Relaxed point defects in ZnMg4O5 (I4/m)

Each is one defect in a periodic cell, named by the atoms that it adds and removes. Nearby atoms may have rearranged, and its site needn't be the most stable one. Unless it was free, the lattice is the bulk crystal's, which may come from another functional.

Cr in place of one Mg atom (CrMg39O50Zn10, charge +4, atomic moments summing to 1.8 μB), loosely relaxed in r2SCAN:
100
Lattice="6.6706 6.6706 4.2151 -6.6706 0 8.4303 10.0059 -3.3353 2.1076" pbc="T T T"
Mg 7.285 -2.03 2.103
Mg 4.658 -0.682 2.101
O -0.002 0.012 2.064
Mg 2 0.665 2.128
O 3.992 1.349 2.09
Zn 3.389 3.354 2.159
O 11.303 -0.69 4.059
O 7.36 -2.015 4.18
Mg 2.652 -1.332 4.205
Mg 9.304 -1.34 4.243
O 4.64 -0.674 4.185
Zn -0.003 -0.007 4.225
Zn 6.669 0.005 4.204
O 2.011 0.692 4.202
O 8.713 0.664 4.19
Mg 4.015 1.332 4.218
Mg 10.681 1.339 4.232
O 5.999 2.019 4.196
Mg 8.005 2.643 4.216
O 3.327 3.325 4.215
Mg 5.338 4 4.224
O 7.363 4.645 4.21
Zn 6.627 6.579 4.215
Mg 1.339 2.651 4.28
O 5.359 -2.626 6.33
Mg 7.353 -1.996 6.31
O 2.675 -1.316 6.331
O 9.346 -1.314 6.315
Mg -2.002 -0.664 6.322
Mg 4.676 -0.676 6.251
O -0.005 -0.003 6.344
O 6.669 -0.002 6.308
Mg 2.006 0.68 6.326
Mg 8.686 0.681 6.313
O 4.023 1.29 6.336
O 10.694 1.286 6.309
O -2.674 1.36 6.335
Mg -0.666 2.01 6.33
Mg 5.995 2 6.307
Mg 12.655 1.99 6.332
O 1.322 2.654 6.347
O 7.997 2.651 6.319
O 14.646 2.663 6.316
Zn 3.341 3.337 6.326
Zn 10.002 3.328 6.33
O 5.363 4.007 6.326
O 12.003 3.998 6.306
Mg 7.353 4.657 6.324
O 9.318 5.375 6.295
Mg 4.659 5.982 6.326
Mg 5.34 -2.66 8.405
O 0.68 -2.027 8.447
Mg 2.632 -1.34 8.397
O -2.051 -0.664 8.427
Zn 0.001 0.004 8.425
Zn 6.727 0.022 8.368
O 2.039 0.667 8.446
O 8.7 0.678 8.449
O -4.706 0.822 8.428
Mg -2.629 1.327 8.43
Mg 4.014 1.344 8.41
Mg 10.698 1.337 8.431
O -0.694 2.047 8.438
O 6.001 1.983 8.439
O 12.667 2.025 8.434
Mg 1.345 2.659 8.428
Mg 8.017 2.657 8.428
O 10.007 3.338 8.423
Mg 5.34 4.022 8.425
Mg 12.003 4.017 8.423
O 7.343 4.649 8.434
O 0.7 4.672 8.442
Mg 2.661 5.358 8.422
O 4.65 6.006 8.436
O 3.35 3.328 8.468
O 4.634 -0.688 8.58
O 2.843 -1.26 10.531
Cr 4.662 -0.688 10.536
O 6.462 -0.071 10.536
O 0.021 -0.011 10.517
Mg 1.986 0.705 10.533
Mg 8.752 0.713 10.537
O 4.075 1.152 10.536
Mg -0.672 2.01 10.534
Mg 6.002 2.025 10.533
O 7.974 2.637 10.542
O 1.358 2.665 10.534
Zn 10.015 3.343 10.526
Zn 3.316 3.42 10.532
O -1.303 4.017 10.521
O 5.334 3.992 10.542
Mg 0.685 4.678 10.539
Mg 7.354 4.667 10.535
O 2.653 5.4 10.559
O 5.996 1.979 12.627
Mg 8.004 2.652 12.641
O 3.347 3.313 12.611
Mg 5.334 4.014 12.644
O 10.007 3.355 12.684
Mg 2.67 5.288 12.652

Cr in place of one Mg atom (CrMg39O50Zn10, atomic moments summing to 3.5 μB), relaxed in r2SCAN:
100
Lattice="6.6706 6.6706 4.2151 -6.6706 0 8.4303 10.0059 -3.3353 2.1076" pbc="T T T"
Mg 7.337 -2.001 2.104
Mg 4.668 -0.684 2.102
O -0.002 0.004 2.097
Mg 2.001 0.663 2.087
O 4.011 1.303 2.1
O 7.347 -2.028 4.212
Mg 2.652 -1.336 4.212
Mg 9.312 -1.334 4.21
O 4.634 -0.684 4.209
O 11.299 -0.679 4.194
Zn -0.001 0.004 4.207
Zn 6.664 0.004 4.208
O 2.027 0.69 4.205
O 8.697 0.689 4.209
Mg 4.007 1.334 4.209
Mg 10.672 1.362 4.201
O 5.972 2.028 4.212
Mg 1.329 2.657 4.217
Mg 7.992 2.654 4.212
O 3.326 3.335 4.208
O 9.999 3.345 4.237
Mg 5.33 4.015 4.213
O 7.345 4.62 4.212
O 5.362 -2.647 6.326
Mg 7.345 -1.998 6.319
O 2.652 -1.299 6.324
O 9.318 -1.297 6.313
Mg -1.994 -0.677 6.316
Mg 4.667 -0.679 6.31
O 0.002 0.01 6.315
O 6.662 -0.001 6.322
Mg 1.996 0.685 6.32
Mg 8.666 0.684 6.316
O -2.657 1.304 6.319
O 4.014 1.298 6.321
O 10.686 1.3 6.314
Mg -0.684 2.002 6.319
Mg 5.98 2.001 6.32
Mg 12.654 2.003 6.317
O 7.962 2.645 6.323
O 1.296 2.654 6.317
O 14.642 2.652 6.317
Zn 3.332 3.341 6.315
Zn 10 3.334 6.328
O 5.365 4.023 6.317
O 12.037 4.019 6.32
Mg 7.348 4.666 6.319
O 9.322 5.353 6.337
Mg 4.668 5.994 6.314
Mg 5.339 -2.676 8.443
O 0.689 -2.031 8.428
Mg 2.647 -1.334 8.43
O -2.014 -0.694 8.425
O 4.631 -0.683 8.44
Zn -0.002 0.004 8.427
Zn 6.677 0.008 8.42
O -4.594 0.542 8.425
O 2.027 0.69 8.427
O 8.698 0.687 8.426
Mg -2.666 1.315 8.424
Mg 10.681 1.338 8.424
Mg 4.002 1.359 8.435
O -0.697 2.035 8.422
O 5.978 2.035 8.429
O 12.65 2.04 8.42
Mg 1.326 2.661 8.425
Mg 8 2.659 8.427
O 10.001 3.334 8.431
O 3.325 3.353 8.396
Mg 5.331 4.025 8.425
Mg 12 4.017 8.425
O 0.677 4.643 8.424
O 7.353 4.642 8.425
Mg 2.651 5.338 8.417
O 4.636 5.994 8.422
O 2.624 -1.296 10.535
Cr 4.649 -0.677 10.532
O -0.006 0.002 10.535
O 6.669 0.005 10.529
Mg 1.992 0.706 10.532
Mg 8.67 0.686 10.532
O 3.961 1.461 10.532
Mg -0.691 2.001 10.529
Mg 5.974 2.021 10.532
O 1.269 2.66 10.531
O 7.97 2.653 10.534
Zn 10.004 3.336 10.537
Zn 3.319 3.377 10.529
O -1.318 4.023 10.532
O 5.383 4.044 10.531
Mg 0.668 4.666 10.534
Mg 7.35 4.678 10.533
O 2.653 5.346 10.52
Zn 6.673 0.006 12.641
O 5.979 2.034 12.638
Mg 8.003 2.659 12.642
O 10.006 3.335 12.646
Mg 5.339 4.019 12.64
Zn 0.019 6.659 12.642
Mg 2.666 5.297 12.65

Cr in place of one Mg atom (CrMg39O50Zn10, charge -2, atomic moments summing to 3.5 μB), loosely relaxed in r2SCAN:
100
Lattice="6.6706 6.6706 4.2151 -6.6706 0 8.4303 10.0059 -3.3353 2.1076" pbc="T T T"
Zn 9.988 -3.324 2.105
Mg 7.327 -2.008 2.105
Mg 4.663 -0.682 2.104
O 0 0.001 2.105
O 6.656 0.005 2.106
Mg 1.994 0.698 2.124
O 4.029 1.289 2.109
Zn 3.327 3.331 2.11
O 7.356 -2.05 4.217
Mg 2.645 -1.336 4.211
Mg 9.322 -1.336 4.218
O 4.622 -0.693 4.203
Zn -0.002 0.004 4.216
Zn 6.677 0.001 4.207
O 2.049 0.682 4.228
O 8.724 0.693 4.211
Mg 4.019 1.342 4.212
Mg 10.699 1.315 4.229
O 5.982 2.051 4.209
Mg 8.011 2.649 4.212
O 3.344 3.338 4.226
Mg 5.338 4.022 4.212
O 7.372 4.627 4.214
O 11.288 -0.694 4.348
Mg 1.334 2.649 4.255
O 5.385 -2.651 6.302
Mg 7.353 -1.998 6.32
O 2.63 -1.292 6.306
O 9.299 -1.292 6.339
Mg -2.003 -0.682 6.32
Mg 4.671 -0.682 6.28
O -0.005 -0.003 6.325
O 6.68 0.006 6.304
Mg 2.002 0.678 6.321
Mg 8.673 0.683 6.324
O -2.643 1.29 6.323
O 4.029 1.3 6.303
O 10.698 1.3 6.337
Mg -0.687 2.003 6.327
Mg 5.99 1.999 6.314
Mg 12.656 1.992 6.323
O 1.29 2.64 6.331
O 7.962 2.645 6.318
O 14.621 2.637 6.32
Zn 3.343 3.335 6.32
Zn 10.004 3.333 6.321
O 5.388 4.03 6.321
O 12.041 4.024 6.319
Mg 7.356 4.674 6.319
O 9.308 5.387 6.319
Mg 4.67 5.988 6.32
O 4.625 -0.695 8.294
Mg 5.333 -2.635 8.41
O 0.684 -2.049 8.421
Mg 2.656 -1.335 8.423
O -2.052 -0.694 8.428
Zn 0.002 -0.002 8.431
Zn 6.666 -0.001 8.427
O -4.611 0.69 8.431
O 2.055 0.689 8.426
O 8.73 0.7 8.425
Mg -2.638 1.348 8.431
Mg 4.031 1.316 8.411
Mg 10.695 1.341 8.432
O -0.678 2.043 8.431
O 5.979 2.046 8.425
O 12.65 2.046 8.429
Mg 1.345 2.645 8.431
Mg 8.008 2.649 8.428
O 3.342 3.328 8.432
O 10.005 3.338 8.426
Mg 5.338 4.016 8.427
Mg 12.004 4.016 8.425
O 0.707 4.624 8.43
O 7.361 4.62 8.424
Mg 2.655 5.337 8.427
O 4.625 5.973 8.429
O 2.556 -1.311 10.534
Cr 4.693 -0.694 10.538
O 6.772 0.031 10.538
Mg 1.999 0.671 10.533
Mg 8.703 0.696 10.538
O 4.043 1.269 10.533
Mg -0.682 2.007 10.535
Mg 6.004 1.99 10.535
O 1.302 2.639 10.537
O 7.971 2.654 10.535
Zn 3.335 3.346 10.533
Zn 10.009 3.347 10.533
O -1.273 4.035 10.544
O 5.378 4.021 10.535
Mg 0.69 4.677 10.539
Mg 7.355 4.669 10.533
O 2.639 5.391 10.538
O 5.976 2.046 12.645
Mg 8.007 2.652 12.643
O 3.339 3.328 12.637
O 10.009 3.34 12.644
Mg 5.333 4.015 12.64
Mg 2.652 5.335 12.645

Cr in place of one Mg atom (CrMg39O50Zn10, charge +1, atomic moments summing to 2.7 μB), loosely relaxed in r2SCAN:
100
Lattice="6.6706 6.6706 4.2151 -6.6706 0 8.4303 10.0059 -3.3353 2.1076" pbc="T T T"
Mg 7.334 -2.004 2.113
Mg 4.672 -0.678 2.111
O 0.007 0.009 2.104
Mg 2.008 0.673 2.125
O 4.021 1.313 2.105
Zn 3.369 3.347 2.135
O 11.311 -0.684 4.15
O 7.362 -2.024 4.208
Mg 2.659 -1.332 4.216
Mg 9.318 -1.337 4.233
O 4.641 -0.678 4.211
Zn 0.002 0 4.221
Zn 6.673 0.005 4.214
O 2.031 0.697 4.216
O 8.712 0.684 4.214
Mg 4.02 1.337 4.218
Mg 10.688 1.349 4.229
O 5.991 2.036 4.217
Mg 1.342 2.659 4.245
Mg 8.008 2.655 4.22
O 3.333 3.335 4.217
Mg 5.338 4.014 4.223
O 7.363 4.646 4.219
Zn 6.656 6.637 4.223
O 5.369 -2.63 6.332
Mg 7.357 -1.994 6.325
O 2.663 -1.297 6.332
O 9.335 -1.297 6.324
Mg -1.993 -0.666 6.327
Mg 4.675 -0.672 6.302
O 0.004 0.004 6.333
O 6.669 0.002 6.327
Mg 2.004 0.685 6.332
Mg 8.677 0.685 6.324
O -2.652 1.32 6.331
O 4.026 1.3 6.333
O 10.696 1.296 6.322
Mg -0.672 2.004 6.331
Mg 5.995 2.006 6.327
Mg 12.662 2.003 6.33
O 1.311 2.656 6.337
O 7.98 2.653 6.325
O 14.648 2.659 6.326
Zn 3.338 3.34 6.33
Zn 10.007 3.335 6.329
O 5.367 4.022 6.328
O 12.031 4.018 6.323
Mg 7.352 4.672 6.332
O 9.321 5.374 6.313
Mg 4.672 5.994 6.331
Mg 5.341 -2.653 8.424
O 0.69 -2.027 8.445
Mg 2.646 -1.335 8.422
O -2.041 -0.677 8.434
Zn 0.004 0.005 8.431
Zn 6.701 0.014 8.41
O -4.653 0.746 8.437
O 2.041 0.686 8.443
O 8.705 0.688 8.443
Mg -2.636 1.335 8.434
Mg 10.693 1.343 8.438
Mg 4.015 1.355 8.424
O -0.686 2.047 8.44
O 5.989 2.027 8.442
O 12.663 2.035 8.438
Mg 1.343 2.662 8.436
Mg 8.011 2.663 8.434
O 10.008 3.34 8.434
Mg 5.341 4.021 8.436
Mg 12.006 4.019 8.432
O 7.359 4.645 8.439
O 0.696 4.65 8.441
Mg 2.659 5.35 8.433
O 4.642 5.994 8.438
O 4.637 -0.678 8.505
O 3.343 3.339 8.457
O 2.718 -1.276 10.541
Cr 4.673 -0.676 10.543
O 0.013 -0.003 10.535
O 6.602 -0.021 10.542
Mg 1.99 0.697 10.542
Mg 8.7 0.695 10.542
O 4.046 1.235 10.542
Mg -0.671 2.004 10.544
Mg 5.998 2.018 10.544
O 7.974 2.645 10.544
O 1.323 2.661 10.543
Zn 10.011 3.341 10.539
Zn 3.324 3.395 10.543
O -1.299 4.025 10.536
O 5.361 4.018 10.546
Mg 0.682 4.682 10.542
Mg 7.354 4.675 10.544
O 2.65 5.394 10.553
O 5.99 2.025 12.646
Mg 8.009 2.662 12.648
O 3.342 3.328 12.631
O 10.01 3.349 12.659
Mg 5.338 4.018 12.651
Mg 2.665 5.319 12.653

Cr in place of one Mg atom (CrMg39O50Zn10, charge +3, atomic moments summing to 0.9 μB), loosely relaxed in r2SCAN:
100
Lattice="6.6706 6.6706 4.2151 -6.6706 0 8.4303 10.0059 -3.3353 2.1076" pbc="T T T"
Mg 7.282 -2.026 2.104
Mg 4.662 -0.683 2.101
O 0 0.012 2.065
Mg 2.002 0.667 2.123
O 3.997 1.343 2.089
Zn 3.389 3.353 2.162
O 11.298 -0.692 4.066
O 7.364 -2.024 4.183
Mg 2.656 -1.335 4.204
Mg 9.303 -1.34 4.244
O 4.638 -0.677 4.187
Zn -0.002 -0.008 4.226
Zn 6.67 0.006 4.202
O 2.013 0.694 4.201
O 8.714 0.667 4.193
Mg 4.015 1.333 4.218
Mg 10.681 1.345 4.228
O 5.99 2.026 4.201
Mg 8.006 2.647 4.213
O 3.326 3.326 4.212
Mg 5.335 3.997 4.225
O 7.363 4.646 4.21
Zn 6.636 6.582 4.215
Mg 1.34 2.655 4.277
O 5.36 -2.626 6.331
Mg 7.351 -1.995 6.31
O 2.669 -1.311 6.333
O 9.342 -1.311 6.315
Mg -1.997 -0.67 6.322
Mg 4.676 -0.675 6.257
O -0.002 0.001 6.336
O 6.669 -0.005 6.314
Mg 2.007 0.681 6.327
Mg 8.683 0.682 6.313
O 4.027 1.285 6.333
O 10.695 1.281 6.31
O -2.671 1.353 6.336
Mg -0.669 2.009 6.332
Mg 5.996 2 6.309
Mg 12.655 1.99 6.331
O 7.987 2.646 6.318
O 1.313 2.65 6.345
O 14.649 2.661 6.316
Zn 3.339 3.336 6.332
Zn 10.002 3.327 6.326
O 5.366 4.013 6.326
O 12.013 4.002 6.306
Mg 7.353 4.652 6.325
O 9.314 5.378 6.296
Mg 4.658 5.983 6.325
Mg 5.34 -2.659 8.408
O 0.689 -2.033 8.448
Mg 2.635 -1.338 8.398
O -2.051 -0.669 8.426
Zn 0.003 0.004 8.427
Zn 6.725 0.024 8.366
O 2.039 0.67 8.445
O 8.701 0.681 8.45
O -4.699 0.809 8.427
Mg -2.629 1.324 8.43
Mg 10.698 1.34 8.43
Mg 4.012 1.351 8.413
O 5.999 1.988 8.441
O 12.662 2.031 8.433
O -0.7 2.054 8.436
Mg 1.349 2.662 8.432
Mg 8.017 2.658 8.426
O 10.004 3.337 8.429
Mg 5.338 4.019 8.427
Mg 11.999 4.013 8.421
O 7.349 4.648 8.431
O 0.704 4.667 8.442
Mg 2.663 5.35 8.424
O 4.65 6.004 8.435
O 3.353 3.328 8.466
O 4.63 -0.689 8.571
O 2.84 -1.256 10.532
Cr 4.663 -0.682 10.535
O 6.458 -0.072 10.534
O 0.019 -0.014 10.519
Mg 1.98 0.71 10.534
Mg 8.757 0.713 10.537
O 4.071 1.167 10.535
Mg -0.67 2.007 10.534
Mg 5.997 2.03 10.533
O 7.977 2.632 10.541
O 1.33 2.656 10.534
Zn 10.016 3.343 10.522
Zn 3.314 3.415 10.533
O -1.305 4.022 10.521
O 5.358 4.003 10.542
Mg 0.688 4.67 10.538
Mg 7.351 4.667 10.536
O 2.65 5.403 10.558
O 5.995 1.984 12.628
Mg 8.003 2.653 12.64
O 3.346 3.311 12.612
Mg 5.331 4.01 12.641
O 10.008 3.352 12.685
Mg 2.674 5.283 12.65
